Relaxed surfaces of Nb2Ni3Ga (P63/mmc)

Miller indices refer to the conventional cell with roughly a = 4.9 Å, c = 7.8 Å. A slab's termination, or an adsorbate's site, needn't be the most stable one. Unless it was free, the lattice is the bulk crystal's, which may come from another functional.

A (10-13) slab (16 Ga, 32 Nb and 48 Ni atoms), relaxed in RPBE:
96
Lattice="4.9526 0 0 0 30.1357 0 0 0 23.7072" pbc="T T F"
Ga 0 30.037 7.354
Ni 0 18.542 7.846
Ni 2.476 3.481 7.905
Ga 0 20.85 8.211
Ga 2.476 5.792 8.253
Ni 1.264 9.765 8.484
Ni 3.688 9.765 8.484
Ni 1.206 24.798 8.457
Ni 3.747 24.798 8.457
Nb 0 7.283 8.593
Nb 2.476 22.357 8.568
Nb 0 27.574 8.605
Ni 1.262 1.603 8.697
Ni 3.691 1.603 8.697
Nb 2.476 12.343 8.693
Ni 1.214 16.709 8.738
Ni 3.739 16.709 8.738
Nb 2.476 29.367 8.739
Nb 0 14.292 8.836
Nb 2.476 19.276 8.842
Nb 0 4.197 8.882
Ni 2.476 7.945 9.386
Ni 0 22.978 9.369
Ga 2.476 26.608 9.351
Ga 0 11.52 9.499
Ni 2.476 14.802 9.609
Ni 0 29.883 9.858
Nb 2.476 3.566 10.426
Nb 0 18.601 10.351
Ni 1.215 6.06 10.522
Ni 3.738 6.06 10.522
Ni 1.26 21.107 10.497
Ni 3.693 21.107 10.497
Ga 0 2.059 10.736
Nb 2.476 10.481 10.739
Ga 2.476 17.09 10.748
Nb 0 25.526 10.653
Nb 0 8.792 10.805
Nb 2.476 23.855 10.798
Ni 1.28 13.093 10.911
Ni 3.672 13.093 10.911
Ni 1.207 28.087 10.905
Ni 3.746 28.087 10.905
Nb 2.476 0.642 11.137
Nb 0 15.666 11.152
Ni 0 4.332 11.71
Ni 2.476 19.362 11.651
Ga 0 22.806 11.841
Ga 2.476 7.747 11.866
Ni 2.476 26.22 11.997
Ni 0 11.191 12.056
Nb 2.476 14.887 12.555
Nb 0 29.911 12.57
Ni 1.27 2.466 12.803
Ni 3.683 2.466 12.803
Ni 1.196 17.459 12.796
Ni 3.757 17.459 12.796
Nb 0 6.697 12.909
Nb 2.476 21.76 12.903
Ga 0 13.463 12.959
Nb 0 20.071 12.968
Ga 2.476 28.493 12.971
Nb 2.476 5.027 13.054
Ni 1.216 9.446 13.21
Ni 3.736 9.446 13.21
Ni 1.261 24.492 13.185
Ni 3.691 24.492 13.185
Nb 0 26.986 13.281
Nb 2.476 11.952 13.356
Ni 2.476 0.67 13.849
Ni 0 15.751 14.098
Ga 2.476 19.032 14.208
Ni 2.476 7.574 14.338
Ni 0 22.607 14.321
Ga 0 3.945 14.356
Nb 2.476 26.355 14.825
Nb 0 11.277 14.865
Nb 2.476 16.26 14.871
Nb 0 1.186 14.968
Ni 1.263 13.844 14.969
Ni 3.69 13.844 14.969
Nb 0 18.209 15.015
Ni 1.214 28.949 15.01
Ni 3.738 28.949 15.01
Nb 2.476 2.979 15.102
Nb 0 8.196 15.139
Nb 2.476 23.269 15.114
Ni 1.212 20.788 15.223
Ni 3.741 20.788 15.223
Ni 1.27 5.755 15.25
Ni 3.682 5.755 15.25
Ga 2.476 9.703 15.497
Ga 0 24.76 15.454
Ni 0 27.072 15.803
Ni 2.476 12.011 15.861
Ga 2.476 0.516 16.354

A (10-13) slab with H added as an adsorbate (16 Ga, 1 H, 32 Nb and 48 Ni atoms), relaxed in RPBE with the first 57 atoms held:
97
Lattice="4.9526 0 0 0 30.1357 0 0 0 23.7072" pbc="T T F"
Ga 0 30.036 6.104
Ni 0 18.543 6.597
Ni 2.476 3.48 6.654
Ga 2.476 5.792 7.001
Ga 0 20.851 6.962
Ni 1.264 9.765 7.233
Ni 3.688 9.765 7.233
Ni 1.206 24.798 7.208
Ni 3.747 24.798 7.208
Nb 0 7.283 7.342
Nb 2.476 22.357 7.32
Ni 1.262 1.603 7.446
Ni 3.691 1.603 7.446
Nb 2.476 12.344 7.442
Nb 0 27.573 7.356
Ni 1.214 16.709 7.489
Ni 3.739 16.709 7.489
Nb 2.476 29.367 7.489
Nb 0 4.197 7.63
Nb 0 14.293 7.586
Nb 2.476 19.276 7.593
Ni 2.476 7.945 8.134
Ni 0 22.979 8.121
Ga 2.476 26.608 8.103
Ga 0 11.521 8.248
Ni 2.476 14.802 8.359
Ni 0 29.883 8.608
Nb 0 18.601 9.103
Nb 2.476 3.566 9.175
Ni 1.26 21.107 9.249
Ni 3.693 21.107 9.249
Ni 1.215 6.06 9.271
Ni 3.737 6.06 9.271
Nb 0 25.526 9.404
Ga 0 2.059 9.485
Nb 2.476 10.482 9.488
Ga 2.476 17.09 9.499
Nb 2.476 23.855 9.55
Nb 0 8.792 9.553
Ni 1.28 13.093 9.661
Ni 3.672 13.093 9.661
Ni 1.206 28.087 9.656
Ni 3.746 28.087 9.656
Nb 2.476 0.641 9.887
Nb 0 15.666 9.903
Ni 2.476 19.362 10.403
Ni 0 4.332 10.458
Ga 2.476 7.747 10.614
Ga 0 22.806 10.593
Ni 2.476 26.221 10.749
Ni 0 11.191 10.804
Nb 2.476 14.886 11.304
Nb 0 29.911 11.32
Ni 1.196 17.459 11.547
Ni 3.757 17.459 11.547
Ni 1.27 2.466 11.552
Ni 3.683 2.466 11.552
Nb 2.484 21.755 11.641
Nb 0.001 6.7 11.658
Ga 4.951 13.453 11.702
Nb 0.018 20.079 11.712
Ga 2.477 28.492 11.723
Nb 2.476 5.028 11.802
Ni 1.262 24.491 11.939
Ni 3.691 24.491 11.937
Ni 1.216 9.448 11.959
Ni 3.736 9.448 11.958
Nb 0 26.984 12.035
Nb 2.477 11.951 12.106
Ni 2.476 0.67 12.6
Ni 0.004 15.727 12.794
Ga 2.493 19.026 12.956
Ga 0 3.945 13.105
Ni 2.476 7.577 13.087
Ni 0.001 22.606 13.069
Nb 0.008 11.285 13.614
Nb 2.478 26.352 13.577
Nb 4.952 1.186 13.719
Ni 1.254 13.838 13.711
Ni 3.666 13.861 13.696
Nb 2.507 16.311 13.723
Nb 2.476 2.981 13.849
Nb 0.052 18.067 13.837
Ni 1.214 28.95 13.761
Ni 3.738 28.95 13.762
Nb 0.001 8.202 13.887
Nb 2.473 23.245 13.858
Ni 1.271 5.756 13.997
Ni 3.684 5.757 13.997
Ni 1.233 20.79 13.953
Ni 3.783 20.751 13.954
Ga 2.48 9.707 14.246
Ga 4.951 24.757 14.205
Ni 2.483 12.016 14.615
Ni 0.001 27.07 14.554
H 1.362 17.236 14.987
Ga 2.475 0.517 15.105

A (10-13) slab with H added as an adsorbate (16 Ga, 1 H, 32 Nb and 48 Ni atoms), relaxed in RPBE with the first 57 atoms held:
97
Lattice="4.9526 0 0 0 30.1357 0 0 0 23.7072" pbc="T T F"
Ga 0 30.036 6.104
Ni 0 18.543 6.597
Ni 2.476 3.48 6.654
Ga 2.476 5.792 7.001
Ga 0 20.851 6.962
Ni 1.264 9.765 7.233
Ni 3.688 9.765 7.233
Ni 1.206 24.798 7.208
Ni 3.747 24.798 7.208
Nb 0 7.283 7.342
Nb 2.476 22.357 7.32
Ni 1.262 1.603 7.446
Ni 3.691 1.603 7.446
Nb 2.476 12.344 7.442
Nb 0 27.573 7.356
Ni 1.214 16.709 7.489
Ni 3.739 16.709 7.489
Nb 2.476 29.367 7.489
Nb 0 4.197 7.63
Nb 0 14.293 7.586
Nb 2.476 19.276 7.593
Ni 2.476 7.945 8.134
Ni 0 22.979 8.121
Ga 2.476 26.608 8.103
Ga 0 11.521 8.248
Ni 2.476 14.802 8.359
Ni 0 29.883 8.608
Nb 0 18.601 9.103
Nb 2.476 3.566 9.175
Ni 1.26 21.107 9.249
Ni 3.693 21.107 9.249
Ni 1.215 6.06 9.271
Ni 3.737 6.06 9.271
Nb 0 25.526 9.404
Ga 0 2.059 9.485
Nb 2.476 10.482 9.488
Ga 2.476 17.09 9.499
Nb 2.476 23.855 9.55
Nb 0 8.792 9.553
Ni 1.28 13.093 9.661
Ni 3.672 13.093 9.661
Ni 1.206 28.087 9.656
Ni 3.746 28.087 9.656
Nb 2.476 0.641 9.887
Nb 0 15.666 9.903
Ni 2.476 19.362 10.403
Ni 0 4.332 10.458
Ga 2.476 7.747 10.614
Ga 0 22.806 10.593
Ni 2.476 26.221 10.749
Ni 0 11.191 10.804
Nb 2.476 14.886 11.304
Nb 0 29.911 11.32
Ni 1.196 17.459 11.547
Ni 3.757 17.459 11.547
Ni 1.27 2.466 11.552
Ni 3.683 2.466 11.552
Nb 0 6.676 11.694
Ga 0 13.464 11.707
Nb 0 20.074 11.717
Nb 2.476 21.76 11.655
Ga 2.476 28.495 11.727
Nb 2.476 5.025 11.764
Ni 1.261 24.493 11.937
Ni 3.691 24.493 11.937
Ni 1.214 9.444 11.959
Ni 3.739 9.444 11.959
Nb 0 26.983 12.033
Nb 2.476 11.941 12.096
Ni 2.476 0.676 12.596
Ni 0 15.749 12.85
Ga 2.476 19.031 12.961
Ga 0 3.983 13.062
Ni 2.476 7.57 13.07
Ni 0 22.61 13.074
Nb 0 11.288 13.616
Nb 2.476 16.257 13.624
Nb 2.476 26.356 13.579
Nb 0 1.216 13.684
Ni 1.263 13.838 13.717
Ni 3.689 13.838 13.717
Nb 0 18.204 13.761
Ni 1.213 28.964 13.766
Ni 3.739 28.964 13.766
Nb 2.476 3.079 13.874
Nb 0 8.166 13.892
Nb 2.476 23.274 13.865
Ni 1.212 20.788 13.972
Ni 3.741 20.788 13.972
Ni 1.289 5.735 14.065
Ni 3.664 5.735 14.065
Ga 2.476 9.692 14.242
Ga 0 24.764 14.209
Ni 0 27.081 14.544
Ni 2.476 12.002 14.606
H 2.476 4.844 14.98
Ga 2.476 0.556 15.077

A (10-13) slab with H added as an adsorbate (16 Ga, 1 H, 32 Nb and 48 Ni atoms), relaxed in RPBE with the first 57 atoms held:
97
Lattice="4.9526 0 0 0 30.1357 0 0 0 23.7072" pbc="T T F"
Ga 0 30.036 6.104
Ni 0 18.543 6.597
Ni 2.476 3.48 6.654
Ga 2.476 5.792 7.001
Ga 0 20.851 6.962
Ni 1.264 9.765 7.233
Ni 3.688 9.765 7.233
Ni 1.206 24.798 7.208
Ni 3.747 24.798 7.208
Nb 0 7.283 7.342
Nb 2.476 22.357 7.32
Ni 1.262 1.603 7.446
Ni 3.691 1.603 7.446
Nb 2.476 12.344 7.442
Nb 0 27.573 7.356
Ni 1.214 16.709 7.489
Ni 3.739 16.709 7.489
Nb 2.476 29.367 7.489
Nb 0 4.197 7.63
Nb 0 14.293 7.586
Nb 2.476 19.276 7.593
Ni 2.476 7.945 8.134
Ni 0 22.979 8.121
Ga 2.476 26.608 8.103
Ga 0 11.521 8.248
Ni 2.476 14.802 8.359
Ni 0 29.883 8.608
Nb 0 18.601 9.103
Nb 2.476 3.566 9.175
Ni 1.26 21.107 9.249
Ni 3.693 21.107 9.249
Ni 1.215 6.06 9.271
Ni 3.737 6.06 9.271
Nb 0 25.526 9.404
Ga 0 2.059 9.485
Nb 2.476 10.482 9.488
Ga 2.476 17.09 9.499
Nb 2.476 23.855 9.55
Nb 0 8.792 9.553
Ni 1.28 13.093 9.661
Ni 3.672 13.093 9.661
Ni 1.206 28.087 9.656
Ni 3.746 28.087 9.656
Nb 2.476 0.641 9.887
Nb 0 15.666 9.903
Ni 2.476 19.362 10.403
Ni 0 4.332 10.458
Ga 2.476 7.747 10.614
Ga 0 22.806 10.593
Ni 2.476 26.221 10.749
Ni 0 11.191 10.804
Nb 2.476 14.886 11.304
Nb 0 29.911 11.32
Ni 1.196 17.459 11.547
Ni 3.757 17.459 11.547
Ni 1.27 2.466 11.552
Ni 3.683 2.466 11.552
Nb 0.002 6.693 11.656
Ga 0.018 13.461 11.721
Nb 0.001 20.072 11.714
Nb 2.478 21.761 11.655
Ga 2.476 28.493 11.722
Nb 2.478 5.029 11.803
Ni 3.741 9.436 11.945
Ni 1.262 24.493 11.937
Ni 3.692 24.493 11.936
Ni 1.219 9.452 11.959
Nb 0 26.986 12.034
Nb 2.51 11.929 12.062
Ni 2.476 0.67 12.6
Ni 4.945 15.757 12.838
Ga 2.482 19.037 12.955
Ga 0.001 3.944 13.106
Ni 2.48 7.574 13.086
Ni 0.001 22.608 13.072
Nb 0.005 11.293 13.644
Nb 2.468 16.264 13.613
Nb 2.477 26.357 13.577
Nb 0 1.186 13.72
Ni 3.644 13.871 13.691
Nb 2.477 2.975 13.85
Ni 1.201 13.869 13.792
Nb 0.01 18.214 13.764
Ni 1.214 28.95 13.76
Ni 3.738 28.95 13.761
Nb 0.015 8.207 13.882
Nb 2.477 23.272 13.865
Ni 1.278 5.751 13.998
Ni 3.69 5.759 13.995
Ni 1.217 20.79 13.973
Ni 3.746 20.787 13.975
Ga 2.512 9.71 14.228
Ga 0.001 24.761 14.205
Ni 2.434 12.013 14.601
Ni 0 27.073 14.556
H 0.869 12.651 14.986
Ga 2.476 0.515 15.106
